Relaxed structures from a DFT study of an O vacancy in a stack of amorphous Al2O3 between TaN(001) electrodes with 4.8 more O per nm²

They can include metastable forms and reference structures, such as a clean host or a free molecule. Learned potentials proposed many of the starting structures, and made any amorphous part.

A periodic cell (Al74N65O122Ta65), relaxed in r2SCAN:
326
Lattice="11.2093 0 0 0 11.2093 0 0.498 0.6534 28.3626" pbc="T T T"
Ta 2.819 0.511 0.117
Ta 0.095 2.348 0.119
N 2.271 2.688 0.125
N 6.549 3.526 0.093
N 3.946 5.249 0.108
N 5.602 7.833 0.054
N 3.11 9.561 0.121
Ta 5.243 10.037 0.081
N 0.605 0.097 0.153
Ta 0.983 9.061 0.169
N 7.409 10.417 0.171
Ta 9.683 10.862 0.21
Ta 8.29 6.165 1.91
Ta 4.873 0.839 2.076
N 4.526 2.985 2.075
Ta 10.776 4.332 2.054
N 6.092 5.807 2.142
Ta 1.273 7.14 2.118
Ta 10.077 8.741 2.132
Ta 0.331 0.221 2.238
N 2.626 0.516 2.239
N 7.021 1.416 2.171
Ta 9.262 1.791 2.18
N 8.642 3.975 2.235
N 1.749 4.913 2.201
N 10.407 6.554 2.245
N 3.533 7.319 2.176
Ta 5.749 7.925 2.231
Ta 2.364 2.777 2.335
Ta 6.522 3.713 2.276
Ta 3.961 5.144 2.267
N 7.935 8.308 2.262
Ta 2.939 9.411 2.301
N 5.045 9.924 2.319
Ta 7.218 10.393 2.309
N 0.221 2.345 2.384
N 0.859 9.324 2.446
N 9.402 10.801 2.363
N 8.266 6.246 4.197
Ta 2.667 0.704 4.324
N 8.928 1.982 4.318
Ta 4.237 3.185 4.262
N 10.81 4.463 4.342
N 4.782 1.015 4.418
N 6.445 3.421 4.399
Ta 1.916 4.807 4.425
Ta 6.162 5.668 4.415
N 1.286 6.889 4.354
Ta 3.366 7.567 4.399
Ta 7.698 8.274 4.449
N 9.993 8.784 4.405
N 3.176 9.783 4.443
N 7.619 10.382 4.433
Ta 6.92 1.227 4.453
Ta 8.573 4.153 4.523
N 3.995 5.429 4.46
N 5.557 7.854 4.526
Ta 5.367 10.075 4.481
Ta 9.658 11.072 4.454
N 0.613 11.291 4.498
Ta 11.133 2.231 4.562
N 2.079 2.713 4.608
Ta 10.354 6.609 4.609
Ta 1.025 9.104 4.633
N 4.465 3.065 6.43
Ta 9.253 1.839 6.544
Ta 6.486 3.712 6.547
Ta 8.259 6.177 6.535
N 7.087 1.501 6.564
Ta 10.773 4.31 6.567
N 1.724 4.962 6.605
Ta 3.988 5.174 6.642
Ta 1.241 7.151 6.595
N 3.472 7.39 6.636
Ta 10.053 8.63 6.597
Ta 2.923 9.511 6.576
Ta 7.214 10.461 6.552
N 9.432 10.803 6.58
Ta 0.392 0.228 6.712
N 2.642 0.576 6.674
N 0.251 2.33 6.737
N 8.643 3.969 6.715
N 6.095 5.829 6.711
N 7.856 8.338 6.737
N 5.022 10.079 6.673
Ta 4.9 1.002 6.793
Ta 2.351 2.828 6.827
N 10.392 6.461 6.845
Ta 5.643 7.99 6.835
N 0.835 9.317 6.864
Ta 6.811 1.4 8.739
N 9.104 1.853 8.728
N 7.358 10.514 8.715
Ta 9.685 10.999 8.725
Ta 4.353 3.18 8.76
N 6.51 3.599 8.773
N 10.822 4.446 8.754
Ta 1.778 4.758 8.784
N 4.027 5.336 8.828
N 8.199 6.183 8.794
N 1.362 7.009 8.766
N 9.937 8.784 8.805
N 3.001 9.598 8.768
Ta 2.496 0.659 8.948
Ta 8.638 3.961 8.909
Ta 3.594 7.492 8.922
Ta 5.2 9.893 8.9
N 0.515 11.338 8.926
N 4.689 0.906 8.972
Ta 11.301 2.344 8.966
N 2.199 2.708 9.033
Ta 10.429 6.686 9.026
Ta 7.679 8.404 9.038
N 5.699 7.739 9.135
Ta 0.884 9.07 9.136
Ta 6.14 5.637 9.336
O 6.611 1.323 10.76
O 11.234 2.312 10.848
O 4.224 2.946 10.846
O 8.778 3.918 10.765
O 3.368 7.37 10.764
O 2.77 0.667 10.908
O 1.795 4.855 10.897
O 10.556 6.378 10.885
O 7.972 8.746 10.871
O 0.847 9.2 10.938
O 4.973 10.249 10.926
O 9.684 11.136 10.858
Al 4.697 1.035 10.98
O 6.194 5.327 11.137
Al 2.901 3.708 11.763
Al 8.878 9.88 11.819
Al 10.622 1.06 11.875
Al 0.661 5.851 11.889
Al 7.686 1.597 12.12
Al 9.607 3.885 12.298
Al 3.277 6.803 12.386
Al 4.262 9.569 12.384
O 9.349 2.13 12.62
O 1.516 7.201 12.724
Al 0.933 9.111 12.722
Al 2.461 0.74 12.752
O 4.426 1.002 12.774
Al 6.701 4.74 12.761
O 3.484 5.075 12.849
O 10.165 9.213 12.828
O 2.612 9.957 12.832
O 7.909 11.119 12.774
O 2.116 2.628 12.93
O 6.623 2.869 12.855
O 11.184 4.521 12.944
O 0.577 0.322 12.999
O 4.532 7.867 12.967
O 8.455 4.875 13.189
O 7.044 7.027 13.24
Al 5.452 1.963 13.851
Al 6.045 8.303 13.904
Al 8.45 6.424 14.039
O 5.191 9.944 13.956
Al 0.769 3.591 14.299
O 5.752 4.899 14.271
Al 3.979 4.577 14.517
O 10.024 7.112 14.491
Al 9.944 9.007 14.593
O 7.892 9.145 14.561
Al 7.919 11.005 14.553
O 0.6 9.294 14.666
O 2.651 0.454 14.768
O 6.645 1.058 14.842
O 4.268 2.781 14.849
Al 0.43 11.495 14.88
O 9.722 11.08 14.973
O 0.765 2.04 15.08
Al 3.895 10.413 15.122
O 2.271 4.157 15.197
Al 2.621 2.188 15.483
O 10.635 4.262 15.584
Al 6.049 6.018 15.615
O 4.01 6.125 15.615
O 7.827 6.221 15.649
Al 10.781 6.015 15.699
O 5.833 7.889 15.672
O 1.263 6.553 15.813
O 3.157 8.897 15.781
Al 1.484 8.349 15.889
Al 7.684 8.838 16.346
O 9.589 9.06 16.496
Al 6.31 0.757 16.575
Al 4.253 7.777 16.643
O 7.638 10.707 16.568
O 4.772 11.071 16.56
Al 2.567 5.383 16.655
O 0.355 11.187 16.694
Al 9.713 11.088 16.91
Al 9.725 3.502 16.978
O 8.114 4.115 17.158
O 9.928 6.362 17.207
O 9.629 1.759 17.255
O 2.531 1.937 17.253
O 6.091 5.532 17.323
O 3.982 4.308 17.411
Al 8.076 5.954 17.525
O 0.84 8.425 17.536
O 6.263 2.097 17.576
O 7.579 7.742 17.7
Al 10.332 7.987 17.733
O 1.55 4.393 17.809
Al 1.525 0.574 17.903
Al 6.509 3.751 17.881
O 3.156 6.889 17.88
O 4.953 8.838 17.988
Al 4.261 10.486 18.214
O 2.569 10.496 18.346
Al 2.959 3.325 18.44
O 10.2 3.914 18.718
Al 4.68 5.442 18.723
O 9.602 11.007 18.774
Al 1.842 7.716 18.864
Al 6.343 8.165 18.885
Al 9.995 1.566 19.008
Al 0.478 4.797 19.081
O 0.556 1.407 19.246
O 9.864 8.308 19.332
O 8.085 5.564 19.355
O 0.566 6.51 19.352
O 5.851 4.218 19.471
O 5.618 6.779 19.618
O 7.272 9.465 19.563
O 5.047 11.275 19.57
O 3.343 4.809 19.784
O 3.064 2.106 19.853
Al 9.025 9.784 20
Al 9.017 4.304 20.236
O 9.2 2.382 20.421
O 1.571 8.486 20.428
Al 1.44 2.206 20.572
O 0.958 3.915 20.554
Al 6.609 5.568 20.605
Al 11.033 7.735 20.608
Al 6.449 10.723 20.59
Al 4.328 1.297 20.909
O 8.172 11.058 21.078
O 10.048 5.406 21.314
O 7.616 4.312 21.504
Al 3.709 4.608 21.469
O 10.021 9.136 21.478
O 5.957 0.992 21.59
O 5.891 9.404 21.695
Al 8.746 1.318 21.771
O 5.068 5.712 21.883
O 7.607 6.934 21.906
Al 0.62 5.019 22.009
O 3.642 11.192 22.04
O 4.19 2.973 22.06
O 0.583 6.929 22.091
O 1.428 1.506 22.158
Al 1.804 8.249 22.282
O 10.212 0.672 22.53
O 3.563 8.227 22.511
O 2.38 5.108 22.611
Al 9.025 6.139 22.622
Al 6.997 8.388 22.647
O 1.151 9.92 22.659
Al 4.53 9.764 22.828
Al 10.589 10.153 22.752
O 11.184 3.645 22.965
Al 2.172 11.304 23.013
O 7.742 1.999 23.107
Al 4.561 6.873 23.127
Al 7.493 3.783 23.17
Al 6.287 0.987 23.292
Al 11.247 1.926 23.321
Al 4.434 3.14 23.811
O 8.796 4.791 23.782
O 9.775 7.256 23.816
O 5.726 8.018 23.907
O 7.968 9.181 23.862
O 5.991 4.097 24.039
O 5.827 10.612 23.954
O 1.66 7.861 24.304
O 5.022 1.609 24.358
O 3.344 10.284 24.368
O 1.17 0.853 24.518
Al 2.348 5.082 24.53
O 4.064 5.815 24.451
O 10.428 9.86 24.499
O 10.093 2.355 24.621
O 2.818 3.301 24.57
Al 10.295 4.154 24.592
O 0.496 5.349 24.613
Al 11.343 7.045 24.671
Al 9.256 8.552 25.019
Al 6.635 9.393 25.15
Al 4.528 11.392 25.341
Al 5.449 5.182 25.397
Al 2.541 8.956 25.372
Al 2.057 2.103 25.627
Al 11.381 10.859 25.592
O 10.573 7.645 26.148
Al 9.582 2.227 26.29
O 9.557 4.133 26.303
O 2.381 5.418 26.323
O 6.428 6.261 26.305
O 8.014 8.928 26.279
O 3.283 1.061 26.354
O 7.794 1.952 26.423
O 4.866 3.885 26.395
O 3.787 8.242 26.363
O 1.409 9.883 26.368
O 5.666 10.463 26.361
O 0.75 2.774 26.508
O 10.221 11.728 26.528
N 8.711 6.656 27.984
Ta 2.248 5.515 28.119
N 5.356 1.616 28.172
Ta 7.377 1.979 28.233
Ta 9.361 4.617 28.241
N 11.395 5.204 28.191
Ta 6.68 6.402 28.188
Ta 10.709 7.298 28.197
Ta 3.928 8.074 28.233
N 9.623 2.428 28.347
Ta 4.875 3.721 28.252
N 1.792 7.563 28.31
N 10.433 9.411 28.321
Ta 8.279 8.808 28.352

A periodic cell (Al74N65O122Ta65), relaxed in r2SCAN:
326
Lattice="11.2093 0 0 0 11.2093 0 0.498 0.6534 28.3626" pbc="T T T"
N 8.28 6.14 0.035
N 5.538 7.941 0.036
N 0.648 0.165 0.081
Ta 2.853 0.559 0.113
N 9.163 1.945 0.125
N 2.336 2.779 0.1
N 6.645 3.664 0.088
N 10.818 4.525 0.076
N 3.879 5.369 0.075
Ta 7.722 8.351 0.096
Ta 0.957 9.151 0.107
N 3.112 9.635 0.065
Ta 5.281 10.151 0.122
N 7.474 10.596 0.119
Ta 9.666 10.969 0.189
N 4.546 3.129 2.029
N 5.941 5.828 2.01
Ta 1.284 7.216 2.01
Ta 4.884 0.923 2.136
N 0.291 2.345 2.097
N 1.71 5.04 2.091
Ta 0.352 0.227 2.2
N 2.639 0.675 2.234
N 7.051 1.537 2.208
Ta 8.129 6.239 2.235
N 10.359 6.639 2.245
N 3.522 7.485 2.242
Ta 5.801 7.945 2.172
Ta 10.098 8.874 2.164
Ta 3.014 9.61 2.249
Ta 7.223 10.488 2.246
Ta 9.294 1.921 2.307
Ta 2.39 2.919 2.296
Ta 6.546 3.802 2.281
N 8.709 4.081 2.262
Ta 10.889 4.379 2.282
Ta 3.855 5.26 2.27
N 7.989 8.423 2.355
N 0.935 9.369 2.422
N 5.103 9.951 2.419
N 9.402 10.951 2.398
Ta 2.683 0.754 4.313
Ta 11.198 2.311 4.311
Ta 4.27 3.246 4.253
Ta 1.852 4.87 4.333
Ta 6.192 5.764 4.265
N 1.369 7 4.263
N 6.444 3.516 4.432
N 10.778 4.518 4.414
N 5.578 7.892 4.427
N 9.993 8.862 4.432
N 3.185 9.846 4.424
N 7.588 10.499 4.391
N 0.625 0.132 4.478
N 4.791 1.064 4.464
Ta 6.924 1.327 4.459
N 8.983 2.05 4.46
N 3.993 5.467 4.466
N 8.339 6.378 4.462
Ta 3.401 7.631 4.51
Ta 7.683 8.409 4.486
Ta 9.678 11.11 4.537
N 2.118 2.771 4.589
Ta 8.541 4.22 4.575
Ta 10.486 6.718 4.628
Ta 1.055 9.161 4.617
Ta 5.36 10.107 4.592
N 4.477 3.197 6.467
N 7.035 1.54 6.575
Ta 9.278 1.757 6.627
N 11.317 2.491 6.57
Ta 6.64 3.788 6.58
Ta 10.852 4.638 6.587
N 1.753 5.03 6.565
N 6.004 5.861 6.567
Ta 1.193 7.145 6.586
Ta 10.107 8.742 6.613
Ta 2.982 9.582 6.577
Ta 7.192 10.509 6.551
N 9.384 10.783 6.645
Ta 0.35 0.28 6.701
N 2.604 0.621 6.664
N 8.815 3.929 6.704
Ta 3.893 5.187 6.654
Ta 8.149 6.079 6.651
N 3.437 7.414 6.697
Ta 5.619 8.039 6.692
N 7.853 8.348 6.71
Ta 4.82 1.159 6.829
Ta 2.262 2.849 6.796
N 0.901 9.366 6.849
N 5.028 10.197 6.797
N 10.239 6.658 6.865
N 9.091 1.895 8.745
N 10.816 4.516 8.747
N 7.326 10.553 8.721
Ta 9.669 11.046 8.749
Ta 6.805 1.46 8.75
Ta 4.328 3.176 8.782
N 6.455 3.629 8.812
Ta 1.77 4.773 8.791
N 4.039 5.353 8.778
N 1.335 7.03 8.763
N 9.939 8.822 8.807
N 3.003 9.642 8.78
Ta 11.32 2.386 8.922
Ta 8.577 4.059 8.866
N 8.146 6.238 8.87
Ta 3.56 7.541 8.911
Ta 5.194 9.944 8.94
N 0.492 11.364 8.919
Ta 2.475 0.71 8.955
N 4.673 0.936 9.007
N 2.211 2.751 9.044
N 5.675 7.771 8.979
Ta 7.675 8.441 9.009
Ta 10.444 6.722 9.067
Ta 0.886 9.116 9.131
Ta 6.139 5.622 9.396
O 8.759 3.925 10.746
O 3.39 7.311 10.735
O 6.607 1.333 10.77
O 11.228 2.34 10.82
O 7.964 8.765 10.838
O 2.749 0.687 10.907
O 4.22 2.958 10.868
O 1.787 4.863 10.899
O 10.553 6.432 10.922
O 0.859 9.21 10.931
O 4.971 10.257 10.929
O 9.681 11.143 10.866
Al 4.69 1.073 10.988
O 6.15 5.324 11.186
Al 2.881 3.71 11.776
Al 8.882 9.874 11.819
Al 10.641 1.08 11.855
Al 0.658 5.853 11.908
Al 7.702 1.58 12.119
Al 9.609 3.874 12.256
Al 3.29 6.8 12.385
Al 4.271 9.612 12.42
O 9.359 2.123 12.615
O 1.532 7.208 12.71
Al 0.938 9.102 12.718
Al 2.452 0.722 12.761
O 4.425 0.969 12.77
Al 6.707 4.67 12.77
O 10.166 9.188 12.813
O 2.604 9.959 12.81
O 7.906 11.1 12.773
O 2.103 2.608 12.925
O 6.626 2.823 12.877
O 11.184 4.51 12.935
O 3.469 5.072 12.858
O 4.538 7.888 12.934
O 0.57 0.309 12.993
O 8.453 4.847 13.18
O 7.05 7.034 13.216
Al 5.453 1.914 13.867
Al 6.046 8.288 13.899
Al 8.445 6.405 14.007
O 5.186 9.935 13.991
Al 0.757 3.554 14.294
O 5.746 4.874 14.254
Al 3.975 4.547 14.52
O 10.03 7.07 14.459
O 7.892 9.115 14.546
Al 9.948 8.96 14.577
Al 7.921 10.967 14.553
O 0.603 9.255 14.652
O 2.674 0.425 14.771
O 4.265 2.748 14.84
O 6.641 1.006 14.856
Al 0.409 11.462 14.878
O 9.723 11.037 14.966
O 0.766 1.998 15.078
O 2.264 4.116 15.182
Al 3.901 10.386 15.181
Al 2.619 2.154 15.488
O 10.637 4.21 15.562
Al 6.044 5.99 15.595
O 4.005 6.097 15.604
O 7.822 6.215 15.621
Al 10.778 5.966 15.672
O 5.828 7.862 15.665
O 1.257 6.51 15.794
O 3.153 8.857 15.788
Al 1.479 8.308 15.887
Al 7.678 8.771 16.326
O 9.595 9.001 16.475
Al 6.329 0.69 16.591
Al 2.548 5.325 16.648
Al 4.245 7.728 16.649
O 7.648 10.642 16.567
O 4.787 11.018 16.614
O 0.362 11.116 16.684
Al 9.709 11.003 16.904
Al 9.74 3.429 16.963
O 8.128 4.058 17.081
O 9.928 6.314 17.175
O 9.637 1.681 17.25
O 2.534 1.86 17.252
O 6.092 5.463 17.281
O 3.957 4.24 17.355
Al 8.086 5.897 17.481
O 0.843 8.367 17.54
O 6.289 2.035 17.576
O 7.585 7.689 17.689
Al 10.333 7.928 17.721
Al 6.538 3.694 17.835
O 1.53 4.31 17.776
Al 1.54 0.487 17.898
O 3.147 6.82 17.877
O 4.958 8.77 17.999
Al 4.294 10.423 18.278
Al 2.963 3.242 18.428
O 2.596 10.424 18.356
O 10.194 3.872 18.688
Al 4.66 5.345 18.68
O 9.581 10.894 18.763
Al 1.842 7.649 18.871
Al 6.343 8.065 18.881
Al 9.994 1.442 18.995
Al 0.489 4.709 19.073
O 0.554 1.292 19.235
O 8.073 5.483 19.286
O 0.583 6.425 19.346
O 9.872 8.218 19.325
O 5.833 4.127 19.403
O 5.592 6.68 19.572
O 3.307 4.652 19.711
O 7.245 9.309 19.663
O 5.091 11.153 19.671
O 3.083 1.998 19.875
Al 9.002 9.666 20.016
Al 9.015 4.234 20.182
O 9.21 2.292 20.374
O 0.933 3.785 20.539
Al 6.59 5.463 20.53
O 1.578 8.396 20.452
Al 1.442 2.08 20.563
Al 11.038 7.641 20.601
Al 6.443 10.517 20.749
Al 4.369 1.179 20.995
O 8.174 10.963 21.076
O 10.059 5.296 21.285
O 7.596 4.22 21.389
Al 3.653 4.377 21.391
O 10.008 9.022 21.48
Al 8.717 1.254 21.721
O 4.976 5.511 21.715
O 5.937 0.714 21.808
O 7.697 6.85 21.838
O 5.882 9.168 21.875
Al 0.589 4.894 21.996
O 3.555 11.073 22.002
O 4.222 2.81 22.072
O 0.561 6.827 22.091
O 1.372 1.415 22.167
Al 1.759 8.167 22.33
O 10.153 0.576 22.544
O 2.345 4.942 22.536
Al 9.088 6.097 22.604
O 3.54 8.15 22.6
O 1.096 9.838 22.671
Al 6.915 8.053 22.847
Al 4.467 9.738 22.832
Al 10.54 10.052 22.75
Al 4.414 6.626 22.943
O 7.742 2.029 23.002
O 11.144 3.531 22.995
Al 2.118 11.221 23.015
Al 7.458 3.778 23.06
Al 11.178 1.826 23.328
Al 6.471 0.809 23.499
O 8.784 4.721 23.709
Al 4.529 3.072 23.832
O 5.861 7.05 23.838
O 9.782 7.166 23.89
O 5.997 4.126 23.965
O 7.848 8.948 24.026
O 5.664 10.407 24.07
O 1.585 7.818 24.333
O 5.122 1.548 24.419
O 3.899 5.709 24.367
O 3.221 10.3 24.367
O 1.088 0.808 24.538
Al 2.301 4.935 24.499
O 10.361 9.782 24.5
O 9.941 2.247 24.635
O 2.876 3.196 24.553
Al 10.222 4.038 24.583
O 0.471 5.238 24.579
Al 11.329 6.932 24.762
Al 5.561 5.556 25.078
Al 9.235 8.437 25.103
Al 7.103 10.093 25.275
Al 4.524 11.325 25.348
Al 8.765 1.17 25.431
Al 2.501 8.925 25.354
Al 2.079 2.013 25.569
Al 11.314 10.791 25.585
O 9.542 4.548 26.233
O 10.571 7.576 26.244
O 5.006 4.202 26.326
O 2.274 5.382 26.306
O 6.537 6.347 26.332
O 3.809 8.315 26.321
O 3.301 1.044 26.362
O 7.725 2.159 26.447
O 0.847 2.846 26.436
O 8.195 9.137 26.421
O 1.368 9.873 26.358
O 5.782 10.707 26.458
O 10.079 11.62 26.475
Ta 9.305 4.651 28.004
Ta 4.921 3.899 28.111
Ta 2.258 5.544 28.091
N 1.778 7.631 28.136
Ta 6.695 6.531 28.159
Ta 3.861 8.162 28.218
N 5.392 1.777 28.25
Ta 7.433 2.131 28.268
Ta 0.557 2.984 28.298
Ta 10.891 7.475 28.313
N 10.408 9.495 28.36

A periodic cell (Al74N65O122Ta65), relaxed in r2SCAN:
326
Lattice="11.2093 0 0 0 11.2093 0 0.498 0.6534 28.3626" pbc="T T T"
N 9.116 1.883 0.013
Ta 7.804 8.269 0.049
N 9.944 8.85 -0.002
Ta 2.801 0.592 0.119
Ta 0.077 2.449 0.131
N 2.281 2.781 0.115
N 6.517 3.639 0.096
N 3.95 5.344 0.11
N 5.611 7.961 0.113
N 3.12 9.659 0.126
Ta 5.252 10.188 0.143
N 0.596 0.194 0.159
Ta 0.979 9.159 0.187
N 7.415 10.528 0.225
Ta 9.664 10.96 0.238
Ta 8.295 6.258 1.939
N 4.488 3.091 2.039
Ta 4.871 0.942 2.135
Ta 10.777 4.417 2.067
Ta 1.274 7.226 2.131
Ta 0.33 0.308 2.248
N 2.623 0.603 2.234
N 7.019 1.526 2.206
Ta 9.262 1.89 2.196
N 8.622 4.067 2.233
N 1.758 4.998 2.213
N 6.107 5.903 2.193
N 3.537 7.411 2.188
Ta 10.084 8.828 2.168
Ta 2.361 2.862 2.333
Ta 6.471 3.788 2.295
Ta 3.981 5.24 2.297
N 10.412 6.639 2.265
Ta 5.745 8.015 2.288
N 7.929 8.413 2.271
Ta 2.944 9.5 2.303
N 0.222 2.427 2.398
N 5.047 10.014 2.361
Ta 7.217 10.51 2.351
N 9.404 10.893 2.394
N 0.867 9.414 2.464
N 8.281 6.311 4.208
Ta 2.679 0.779 4.316
N 8.932 2.069 4.334
Ta 4.234 3.273 4.286
N 6.45 3.515 4.433
N 10.816 4.536 4.353
Ta 1.92 4.877 4.423
N 1.29 6.967 4.368
Ta 3.362 7.645 4.415
Ta 7.706 8.328 4.438
N 9.998 8.863 4.426
N 0.613 0.156 4.511
N 4.784 1.111 4.454
Ta 6.924 1.315 4.478
Ta 8.589 4.232 4.54
N 3.99 5.511 4.516
Ta 6.164 5.758 4.461
N 3.177 9.861 4.452
Ta 5.364 10.163 4.503
N 7.616 10.449 4.465
Ta 9.651 11.153 4.479
Ta 11.138 2.302 4.582
N 2.079 2.78 4.611
Ta 10.369 6.687 4.63
N 5.557 7.944 4.583
Ta 1.03 9.184 4.649
N 4.432 3.103 6.469
Ta 8.257 6.243 6.548
N 7.098 1.588 6.589
Ta 9.253 1.92 6.557
Ta 6.431 3.761 6.597
Ta 10.777 4.37 6.588
N 1.731 5.031 6.604
Ta 1.246 7.213 6.614
Ta 10.044 8.686 6.611
Ta 2.913 9.584 6.587
Ta 7.216 10.558 6.571
N 9.443 10.877 6.603
Ta 0.406 0.284 6.724
N 2.651 0.643 6.685
N 8.615 4.038 6.718
Ta 4.002 5.257 6.704
N 3.462 7.455 6.655
N 7.826 8.406 6.74
N 5.035 10.102 6.684
Ta 4.926 1.023 6.795
N 0.251 2.383 6.76
Ta 2.34 2.911 6.831
N 6.108 5.886 6.77
N 10.392 6.519 6.866
Ta 5.611 8.021 6.887
N 0.824 9.372 6.883
N 9.105 1.899 8.742
N 7.366 10.553 8.734
Ta 9.692 11.048 8.74
Ta 6.806 1.446 8.759
Ta 4.366 3.254 8.8
N 6.535 3.631 8.806
N 10.828 4.5 8.776
Ta 1.787 4.824 8.789
N 8.212 6.231 8.805
N 1.381 7.072 8.802
N 9.941 8.833 8.821
N 2.994 9.675 8.767
Ta 8.673 4.022 8.915
N 4 5.42 8.937
Ta 3.636 7.591 8.921
Ta 5.211 9.958 8.91
N 0.515 11.388 8.941
Ta 2.492 0.689 8.953
N 4.684 0.966 8.972
Ta 11.293 2.39 8.983
N 2.202 2.752 9.028
Ta 10.431 6.737 9.047
Ta 7.69 8.44 9.052
N 5.725 7.801 9.176
Ta 0.884 9.121 9.153
Ta 6.121 5.665 9.337
O 6.606 1.313 10.777
O 8.79 3.937 10.769
O 2.768 0.66 10.918
O 11.236 2.332 10.867
O 4.214 2.953 10.856
O 1.816 4.925 10.917
O 10.529 6.405 10.901
O 3.469 7.787 10.906
O 7.983 8.746 10.884
O 4.952 10.25 10.901
O 9.703 11.132 10.86
Al 4.697 1.009 11.007
O 0.882 9.258 10.955
O 6.19 5.335 11.131
Al 2.869 3.684 11.758
Al 8.907 9.867 11.824
Al 10.647 1.045 11.877
Al 0.612 5.843 11.908
Al 7.69 1.567 12.138
Al 4.161 9.216 12.125
Al 9.614 3.846 12.3
Al 3.227 6.723 12.322
O 9.36 2.1 12.62
Al 6.719 4.739 12.745
O 1.496 7.179 12.696
Al 0.94 9.107 12.735
Al 2.485 0.726 12.759
O 4.41 1.033 12.79
O 3.458 5.019 12.842
O 10.195 9.183 12.816
O 7.94 11.091 12.766
O 2.071 2.609 12.92
O 6.641 2.858 12.85
O 11.185 4.493 12.944
O 2.684 9.881 12.913
O 0.602 11.475 12.982
O 4.484 7.647 13.076
O 8.472 4.835 13.19
O 7.069 6.962 13.186
Al 5.464 1.962 13.849
Al 6.01 8.201 13.831
O 5.219 9.816 13.754
Al 8.479 6.396 14.005
O 5.745 4.857 14.24
Al 0.787 3.533 14.283
Al 3.974 4.537 14.505
O 10.053 7.069 14.469
O 7.966 9.076 14.521
Al 7.926 10.942 14.536
Al 9.948 8.968 14.579
O 2.622 0.418 14.735
O 0.608 9.259 14.667
O 6.657 1.012 14.793
Al 3.844 10.274 14.822
O 4.273 2.746 14.866
Al 0.463 11.444 14.877
O 9.734 11.042 14.971
O 0.768 1.992 15.094
O 2.273 4.099 15.204
Al 2.633 2.135 15.502
O 10.65 4.203 15.573
Al 6.092 5.943 15.584
O 4.005 6.043 15.618
O 7.865 6.148 15.613
O 5.863 7.8 15.604
Al 10.788 5.957 15.678
O 3.155 8.822 15.732
O 1.265 6.491 15.801
Al 1.484 8.283 15.876
Al 7.675 8.763 16.283
O 4.733 10.941 16.365
Al 6.253 0.658 16.494
Al 4.245 7.65 16.544
O 9.6 9.024 16.488
O 7.59 10.619 16.515
Al 2.565 5.314 16.667
O 0.372 11.121 16.695
Al 9.727 11.017 16.893
Al 9.757 3.425 16.963
O 8.14 4.024 17.127
O 9.95 6.313 17.19
O 9.643 1.686 17.255
O 2.542 1.872 17.279
O 6.118 5.428 17.275
O 3.983 4.231 17.413
O 6.205 1.994 17.515
Al 8.1 5.878 17.484
O 0.85 8.376 17.531
O 7.604 7.676 17.645
Al 10.332 7.943 17.714
Al 6.536 3.64 17.823
O 1.564 4.324 17.83
Al 1.515 0.518 17.904
O 3.129 6.813 17.862
O 4.969 8.677 17.859
Al 4.238 10.28 17.959
O 2.601 10.484 18.396
Al 2.971 3.257 18.466
O 10.21 3.872 18.7
Al 4.72 5.306 18.718
Al 6.349 8.061 18.81
O 9.559 10.928 18.762
Al 1.849 7.66 18.858
Al 9.957 1.477 19.012
Al 0.477 4.745 19.08
O 0.528 1.326 19.253
O 8.121 5.545 19.302
O 9.885 8.258 19.321
O 5.944 4.127 19.426
O 0.605 6.453 19.37
O 5.065 10.888 19.387
O 5.616 6.69 19.542
O 7.257 9.287 19.628
O 3.422 4.56 19.815
O 3.044 1.962 19.913
Al 8.989 9.705 19.998
Al 9.035 4.283 20.198
O 9.159 2.342 20.39
O 1.578 8.453 20.431
Al 4.098 0.662 20.501
O 0.968 3.847 20.547
Al 6.654 5.538 20.538
Al 1.389 2.134 20.584
Al 11.045 7.705 20.59
Al 6.414 10.533 20.619
O 8.08 11.034 21.036
O 10.112 5.38 21.251
O 5.651 0.854 21.368
Al 3.805 4.417 21.525
O 7.678 4.373 21.481
O 9.978 9.125 21.465
Al 8.6 1.309 21.744
O 5.075 5.636 21.719
O 7.718 6.978 21.808
O 5.834 9.294 21.814
O 3.437 10.966 21.899
Al 0.66 4.999 21.976
O 0.561 6.918 22.105
O 1.355 1.474 22.179
Al 1.742 8.271 22.316
O 10.079 0.7 22.535
O 4.517 3.138 22.523
Al 9.129 6.216 22.544
O 2.433 5.118 22.556
O 3.514 8.183 22.595
Al 6.909 8.207 22.74
O 1.026 9.914 22.657
Al 10.481 10.17 22.747
Al 5.699 1.836 22.767
Al 4.427 9.757 22.846
O 7.472 2.138 22.859
Al 4.358 6.66 22.923
O 11.257 3.665 23.012
Al 2.068 11.276 23.036
Al 7.59 3.902 23.169
Al 11.151 1.937 23.33
O 8.911 4.897 23.727
O 5.817 7.254 23.781
O 9.783 7.341 23.811
O 7.796 9.087 23.981
O 5.51 10.313 24.149
O 6.252 4.31 24.21
O 1.608 7.932 24.329
O 3.125 10.417 24.34
O 5.054 1.671 24.412
O 4.055 5.604 24.374
O 1.024 0.886 24.538
Al 4.575 3.44 24.498
O 10.294 9.926 24.503
O 9.95 2.43 24.58
Al 10.319 4.211 24.6
Al 2.305 5.047 24.567
O 0.499 5.403 24.638
O 2.745 3.307 24.684
Al 11.319 7.092 24.707
Al 5.763 5.864 24.948
Al 9.209 8.567 25.058
Al 6.766 9.796 25.308
Al 4.53 11.433 25.301
Al 2.466 9.058 25.383
Al 11.27 10.891 25.606
Al 1.955 2.085 25.654
O 10.526 7.696 26.169
Al 9.59 2.322 26.303
O 4.842 3.875 26.281
O 9.548 4.231 26.306
O 2.381 5.539 26.327
O 3.78 8.401 26.343
O 3.245 1.09 26.369
O 6.434 6.469 26.381
O 8.092 9.159 26.367
O 1.319 9.946 26.392
O 7.797 2.047 26.47
O 0.628 2.812 26.498
O 5.76 10.766 26.465
O 10.161 11.805 26.555
N 8.697 6.764 28.02
Ta 4.89 3.86 28.107
Ta 2.258 5.603 28.125
N 5.336 1.763 28.246
Ta 9.357 4.723 28.24
N 11.394 5.299 28.201
Ta 10.699 7.382 28.235
Ta 3.914 8.201 28.225
Ta 7.375 2.089 28.261
Ta 6.667 6.513 28.251
N 1.795 7.654 28.327
